Relaxed structures: Fddd TiGe2(001) on R3m NiS(10-11)

4 cells of TiGe2(001) on 3 of NiS(10-11), with [1-10] along [1-210]; the film is strained by +1.3% and −4.8% in the plane and +1.2% along its normal. The learned potential PET-MAD placed the film on the substrate, for up to three pairs of terminations. DFT then relaxed up to 6 Å on each side of the interface, with the rest of the substrate held and the rest of the film rigid, and the same atoms of each slab alone.

The interface (48 Ge, 36 Ni, 36 S and 24 Ti atoms), relaxed in r2SCAN+rVV10:
144
Lattice="8.0582 4.9771 0 -8.6403 4.9771 0 0 0 38.4" pbc="T T F"
S 0.7 2.148 7.308
S -5.317 5.309 7.306
S 0.249 5.309 7.306
S 5.815 5.309 7.306
S -2.374 7.125 7.308
S 3.192 7.125 7.308
Ni -2.942 2.098 8.287
Ni 2.624 2.098 8.287
Ni -6.133 3.562 8.286
Ni -0.567 3.562 8.286
Ni 4.999 3.562 8.286
Ni -0.45 7.075 8.287
Ni -0.678 1.089 8.732
Ni -3.752 6.066 8.732
Ni 1.814 6.066 8.732
S -2.571 4.151 9.065
S 2.996 4.151 9.065
S -0.078 9.128 9.065
S 0.159 2.662 10.232
S -5.531 6.024 10.232
S 0.035 6.024 10.232
S 5.601 6.024 10.232
S -2.916 7.639 10.232
S 2.651 7.639 10.232
Ni -3.311 3.002 10.923
Ni 2.255 3.002 10.923
Ni -6.773 4.3 10.921
Ni -1.207 4.3 10.921
Ni 4.36 4.3 10.921
Ni -0.819 7.979 10.923
Ni -1.207 1.95 11.821
Ni -4.281 6.927 11.821
Ni 1.285 6.927 11.821
S -0.032 0.052 12.088
S -3.106 5.029 12.088
S 2.46 5.029 12.088
S 2.438 1.983 13.101
S 5.183 3.634 13.121
S -0.362 3.745 13.064
S -0.643 6.951 13.162
S -3.084 1.929 13.298
S -5.979 3.57 13.375
Ni -3.875 3.872 13.809
Ni 1.718 3.943 13.843
Ni -7.356 5.216 13.829
Ni -1.386 8.919 13.814
Ni -1.82 5.196 13.863
Ni 3.834 5.144 13.956
Ni -1.584 2.725 14.617
Ni 3.87 2.654 14.659
Ni 0.729 7.561 14.798
S -0.5 0.856 14.965
S -3.617 5.691 14.977
S 2.049 5.811 15.092
S 4.773 4.198 16.109
S 2.26 2.275 16.223
S -0.861 3.901 16.334
Ni -1.691 9.232 16.278
Ni 1.279 4.17 16.358
Ni -7.604 5.515 16.46
S -0.698 7.328 16.528
Ni -2.135 5.646 16.582
Ni 3.318 5.513 17.067
S -3.612 2.374 17.725
Ni 3.58 3.111 17.765
S -6.344 4.256 17.8
S -3.569 6.565 17.934
S 1.404 5.451 18.034
S -0.629 0.432 18.097
Ni -4.104 4.472 18.131
Ni -1.737 3.518 18.296
Ni 0.565 7.389 18.357
Ge 2.171 2.368 19.842
Ge 3.435 4.726 19.775
Ge -0.543 2.312 19.919
Ti -7.739 4.784 19.866
Ti -3.411 2.272 20.035
Ge 6.116 4.721 20.029
Ge -1.043 7.37 20.011
Ti 0.496 4.838 20.058
Ge -2.256 4.86 20.056
Ti -3.754 7.294 20.136
Ge -5.127 4.938 20.194
Ge 2.014 7.224 20.169
Ti -1.304 1.095 22.233
Ge 1.484 1.122 22.195
Ge -0.047 3.536 22.248
Ge -2.841 3.564 22.238
Ge 1.172 6.058 22.249
Ge -0.318 8.534 22.195
Ti 2.73 3.574 22.276
Ge 5.523 3.595 22.326
Ge 3.969 6.009 22.27
Ti -1.623 6.079 22.285
Ti -5.625 3.582 22.365
Ge -4.395 6.078 22.351
Ti 0.71 2.327 24.438
Ti -3.596 4.801 24.445
Ti 0.428 7.307 24.435
Ge -2.08 2.32 24.472
Ge 3.479 2.345 24.501
Ge -6.42 4.827 24.496
Ge -0.808 4.816 24.473
Ge 1.942 4.81 24.486
Ti 4.734 4.819 24.473
Ge 7.534 4.828 24.459
Ge -2.365 7.304 24.499
Ge 3.228 7.287 24.493
Ge 0.075 1.109 26.679
Ge -4.245 3.598 26.679
Ti -1.455 3.576 26.718
Ge 1.337 3.553 26.679
Ge 4.104 3.598 26.679
Ge -2.984 6.042 26.679
Ge 5.366 6.042 26.679
Ti -5.775 6.064 26.718
Ge -0.216 6.087 26.679
Ti 2.574 6.064 26.718
Ge 1.046 8.53 26.679
Ti -1.746 8.553 26.718
Ti -3.47 2.33 28.788
Ti -7.79 4.818 28.788
Ti 0.56 4.818 28.788
Ti -3.761 7.307 28.788
Ge 2.095 2.288 28.91
Ge -0.682 2.369 28.908
Ge -2.225 4.776 28.91
Ge 6.124 4.776 28.91
Ge -5.002 4.858 28.908
Ge 3.347 4.858 28.908
Ge -0.973 7.347 28.908
Ge 1.804 7.265 28.91
Ti -1.312 1.09 31.016
Ti -5.633 3.579 31.016
Ti 2.717 3.579 31.016
Ti -1.603 6.067 31.016
Ge 1.503 0.959 31.162
Ge -2.817 3.448 31.162
Ge 5.532 3.448 31.162
Ge -0.1 3.703 31.157
Ge 1.212 5.936 31.162
Ge -4.42 6.191 31.157
Ge 3.93 6.191 31.157
Ge -0.391 8.68 31.157

The slab of R3m NiS(10-11) alone (36 Ni and 36 S atoms), relaxed in r2SCAN+rVV10:
72
Lattice="8.0582 4.9771 0 -8.6403 4.9771 0 0 0 24" pbc="T T F"
S 0.7 2.148 6.505
S -5.317 5.309 6.502
S 0.249 5.309 6.502
S 5.815 5.309 6.502
S -2.374 7.125 6.505
S 3.192 7.125 6.505
Ni -2.942 2.098 7.484
Ni 2.624 2.098 7.484
Ni -6.133 3.562 7.483
Ni -0.567 3.562 7.483
Ni 4.999 3.562 7.483
Ni -0.45 7.075 7.484
Ni -0.678 1.089 7.929
Ni -3.752 6.066 7.929
Ni 1.814 6.066 7.929
S -2.571 4.151 8.262
S 2.996 4.151 8.262
S -0.078 9.128 8.262
S 0.159 2.662 9.428
S -5.531 6.024 9.429
S 0.035 6.024 9.429
S 5.601 6.024 9.429
S -2.916 7.639 9.428
S 2.651 7.639 9.428
Ni -3.311 3.002 10.12
Ni 2.255 3.002 10.12
Ni -6.773 4.3 10.117
Ni -1.207 4.3 10.117
Ni 4.36 4.3 10.117
Ni -0.819 7.979 10.12
Ni -1.207 1.95 11.018
Ni -4.281 6.927 11.018
Ni 1.285 6.927 11.018
S -0.032 0.052 11.284
S -3.106 5.029 11.284
S 2.46 5.029 11.284
S -0.379 3.727 12.205
S -3.126 1.937 12.424
S 2.454 1.964 12.399
S -5.977 3.579 12.424
S 5.15 3.584 12.411
S -0.582 6.901 12.473
Ni -3.893 3.87 13.028
Ni 1.686 3.949 13.008
Ni -7.359 5.182 13.022
Ni -1.398 8.868 12.999
Ni -1.791 5.143 13.143
Ni 3.807 5.175 13.092
Ni -1.579 2.699 13.739
Ni 3.78 2.747 13.986
Ni 0.742 7.728 14.04
S -0.539 0.788 14.095
S 2.004 5.795 14.242
S -3.693 5.672 14.268
S -0.708 4.001 15.248
S 4.824 4.051 15.598
Ni 1.386 4.207 15.582
Ni 0.958 0.637 15.664
S 2.314 2.278 15.746
S -6.295 3.94 15.729
Ni 6.958 4.386 15.655
Ni -2.088 5.571 15.787
S -0.802 7.349 15.82
Ni -4.122 4.145 15.86
Ni 3.326 5.604 16.068
Ni -4.226 6.921 16.166
Ni -1.981 2.736 16.322
Ni 1.247 6.846 16.264
S -0.73 1.107 16.988
S -3.859 2.307 17.074
S 1.732 5.207 17.477
S -3.422 5.528 17.492

The strained slab of Fddd TiGe2(001) alone (48 Ge and 24 Ti atoms), relaxed in r2SCAN+rVV10:
72
Lattice="8.0582 4.9771 0 -8.6403 4.9771 0 0 0 25.6" pbc="T T F"
Ge 3.475 4.287 7.056
Ge 6.053 5.317 7.057
Ge -0.846 6.775 7.056
Ge 1.734 7.807 7.056
Ge 2.071 2.172 7.239
Ge -0.606 2.457 7.238
Ge -2.249 4.66 7.239
Ge -4.926 4.946 7.237
Ti -3.715 2.33 7.483
Ti -8.035 4.819 7.483
Ti 0.864 4.786 7.483
Ti -3.456 7.274 7.483
Ti -1.266 1.112 9.634
Ge 1.517 1.082 9.568
Ge -0.049 3.546 9.567
Ti 2.735 3.517 9.633
Ti -5.586 3.6 9.634
Ge -2.803 3.571 9.568
Ge 5.542 3.601 9.585
Ge -4.369 6.034 9.566
Ti -1.585 6.006 9.633
Ge 3.985 6.005 9.586
Ge 1.222 6.09 9.586
Ge -0.335 8.494 9.586
Ge -2.058 2.311 11.807
Ti 0.735 2.314 11.781
Ge 3.528 2.318 11.806
Ge -6.378 4.799 11.807
Ti -3.585 4.803 11.781
Ge -0.792 4.807 11.806
Ge 1.963 4.807 11.798
Ti 4.764 4.803 11.76
Ge 7.566 4.799 11.798
Ge -2.358 7.296 11.798
Ti 0.444 7.292 11.76
Ge 3.245 7.287 11.798
Ge 0.106 1.092 13.996
Ge 1.368 3.536 13.996
Ge -4.214 3.58 13.996
Ti -1.423 3.558 14.034
Ge 4.135 3.58 13.996
Ti -5.744 6.047 14.034
Ge -2.952 6.024 13.996
Ti 2.606 6.047 14.034
Ge 5.397 6.024 13.996
Ge -0.185 6.069 13.996
Ti -1.714 8.536 14.034
Ge 1.077 8.513 13.996
Ti -3.438 2.312 16.105
Ti -7.758 4.801 16.105
Ti 0.591 4.801 16.105
Ti -3.729 7.289 16.105
Ge 2.126 2.27 16.226
Ge -0.651 2.352 16.225
Ge -4.971 4.84 16.225
Ge -2.194 4.759 16.226
Ge 3.378 4.84 16.225
Ge 6.156 4.759 16.226
Ge 1.835 7.247 16.226
Ge -0.942 7.329 16.225
Ti -1.281 1.073 18.333
Ti -5.601 3.561 18.333
Ti 2.748 3.561 18.333
Ti -1.572 6.05 18.333
Ge -2.786 3.43 18.479
Ge -0.068 3.685 18.474
Ge -7.106 5.919 18.479
Ge 1.243 5.919 18.479
Ge -4.388 6.174 18.474
Ge 3.961 6.174 18.474
Ge -3.077 8.408 18.479
Ge -0.359 8.662 18.474
